Relaxed structures from a DFT study of XeF2 adsorbed on hydroxylated wurtzite ZnO(10-10), with 3.0 terminal OH, 3.0 bridging OH and 3.0 H2O per nm²

They can include metastable forms and reference structures, such as a clean host or a free molecule. Learned potentials proposed many of the starting structures, and made any amorphous part.

A slab (H32O80Zn64), relaxed in r2SCAN+rVV10 with the first 88 atoms held:
176
Lattice="12.9027 0 0 0 10.3924 0 0 0 31" pbc="T T F"
H 1.854 4.167 5.003
H 8.318 4.17 5.008
H 1.847 9.373 5
H 8.319 9.37 5.009
H 6.069 4.037 5.57
H 12.515 4.037 5.569
H 6.075 9.238 5.571
H 12.517 9.236 5.568
O 1.286 4.003 5.761
O 5.088 4.026 5.765
O 7.744 4.007 5.762
O 11.533 4.026 5.764
O 1.282 9.206 5.76
O 5.092 9.226 5.764
O 7.747 9.205 5.763
O 11.533 9.224 5.76
H 4.942 3.122 6.176
H 11.389 3.121 6.174
H 4.946 8.321 6.171
H 11.388 8.32 6.169
H 1.544 2.453 6.562
H 7.999 2.456 6.565
H 1.546 7.647 6.561
H 8.002 7.651 6.565
O 4.84 1.925 7.349
O 11.291 1.925 7.347
Zn 1.596 5.087 7.326
Zn 8.048 5.091 7.327
O 4.841 7.121 7.347
O 11.292 7.121 7.347
Zn 1.595 10.286 7.326
Zn 8.048 10.287 7.33
Zn 4.858 0.016 7.388
Zn 11.307 0.016 7.384
O 1.598 1.899 7.387
O 8.049 1.902 7.389
Zn 4.857 5.213 7.388
Zn 11.308 5.212 7.388
O 1.599 7.095 7.386
O 8.051 7.097 7.39
Zn 3.285 2.573 8.286
Zn 6.37 2.577 8.334
Zn 9.738 2.574 8.288
Zn 12.822 2.575 8.333
O 3.223 4.545 8.29
O 9.675 4.546 8.292
Zn 3.287 7.769 8.285
Zn 6.372 7.772 8.333
Zn 9.739 7.77 8.288
Zn 12.823 7.772 8.332
O 3.223 9.742 8.289
O 9.676 9.742 8.292
O 0.008 4.541 8.365
O 6.46 4.542 8.366
O 0.007 9.737 8.365
O 6.46 9.737 8.367
O 3.217 1.942 10.145
O 9.669 1.943 10.146
O 3.217 7.139 10.144
O 9.669 7.139 10.147
O 0 1.941 10.18
O 6.451 1.942 10.181
Zn 0.002 5.164 10.217
Zn 3.221 5.161 10.169
Zn 6.453 5.164 10.218
Zn 9.673 5.161 10.171
O 0 7.138 10.18
O 6.451 7.138 10.181
Zn 0.001 10.359 10.217
Zn 3.221 10.357 10.169
Zn 6.452 10.36 10.218
Zn 9.673 10.357 10.171
Zn 1.617 2.58 11.08
Zn 4.825 2.575 11.082
Zn 8.068 2.58 11.08
Zn 11.278 2.576 11.082
O 1.624 4.546 11.136
O 4.824 4.545 11.131
O 8.075 4.546 11.136
O 11.277 4.545 11.132
Zn 1.617 7.777 11.079
Zn 4.826 7.771 11.081
Zn 8.068 7.777 11.08
Zn 11.279 7.772 11.082
O 1.623 9.742 11.136
O 4.824 9.74 11.131
O 8.075 9.743 11.136
O 11.276 9.74 11.132
Zn 4.839 0.013 12.965
Zn 11.286 0.004 12.959
O 1.613 1.964 12.976
O 4.83 1.987 13.015
O 8.052 1.965 12.975
O 11.287 1.972 12.973
Zn 1.622 5.201 12.972
Zn 4.837 5.186 12.975
Zn 8.055 5.203 12.972
Zn 11.287 5.195 12.966
O 1.61 7.171 12.968
O 4.842 7.164 12.979
O 8.046 7.173 12.969
O 11.287 7.166 12.972
Zn 1.613 10.389 12.965
Zn 8.057 10.389 12.966
Zn 0.002 2.626 13.867
Zn 3.192 2.599 13.911
Zn 6.47 2.615 13.899
Zn 9.666 2.622 13.863
O 0.006 4.595 13.933
O 3.223 4.563 13.947
O 9.667 4.588 13.926
Zn 3.221 7.819 13.854
Zn 6.45 7.803 13.896
Zn 9.665 7.792 13.865
Zn 12.901 7.785 13.884
O 9.674 9.768 13.927
O 12.899 9.762 13.929
O 6.454 4.584 13.964
O 3.23 9.798 13.963
O 6.443 9.785 13.97
Zn 9.671 0.074 15.702
Zn 12.9 0.078 15.705
Zn 9.743 5.246 15.745
Zn 3.27 5.275 15.747
O 3.197 7.247 15.745
Zn 3.199 0.071 15.755
Zn 6.477 0.072 15.759
O 0.012 2.013 15.764
O 9.663 2.011 15.755
Zn 12.835 5.238 15.765
Zn 6.428 5.276 15.784
O 9.651 7.227 15.757
O 12.894 7.223 15.802
O 6.477 7.258 15.828
O 3.167 2.016 15.914
O 6.473 2.02 15.878
Zn 4.826 2.844 16.42
Zn 11.29 2.731 16.591
O 1.615 4.629 16.733
Zn 4.818 7.733 16.681
Zn 11.268 7.753 16.701
O 11.288 9.758 16.73
Zn 8.118 2.603 16.83
O 8.078 4.601 16.755
O 11.285 4.633 16.76
O 4.84 4.69 16.765
Zn 1.598 7.74 16.766
Zn 8.09 7.768 16.811
O 1.59 9.771 16.755
O 4.834 9.765 16.794
O 8.084 9.806 16.801
Zn 1.543 2.626 16.866
H 1.653 5.162 17.565
H 8.136 5.153 17.578
H 1.541 10.197 17.645
H 11.286 10.263 17.567
H 8.174 10.362 17.616
H 4.838 10.1 17.702
H 4.709 5.836 18.045
H 11.184 5.775 17.975
O 11.156 1.605 18.32
O 8.552 1.597 18.443
O 4.552 6.747 18.424
O 8.405 6.726 18.407
O 11.045 6.682 18.393
O 1.943 6.77 18.398
H 10.059 6.707 18.585
H 3.555 6.768 18.587
H 10.219 1.69 18.672
O 0.943 2.208 18.671
H 11.888 1.899 18.898
O 1.24 0.802 19.015
H 1.338 6.912 19.132
H 8.027 1.813 19.218
H 7.83 6.895 19.157
H 1.863 0.926 19.74
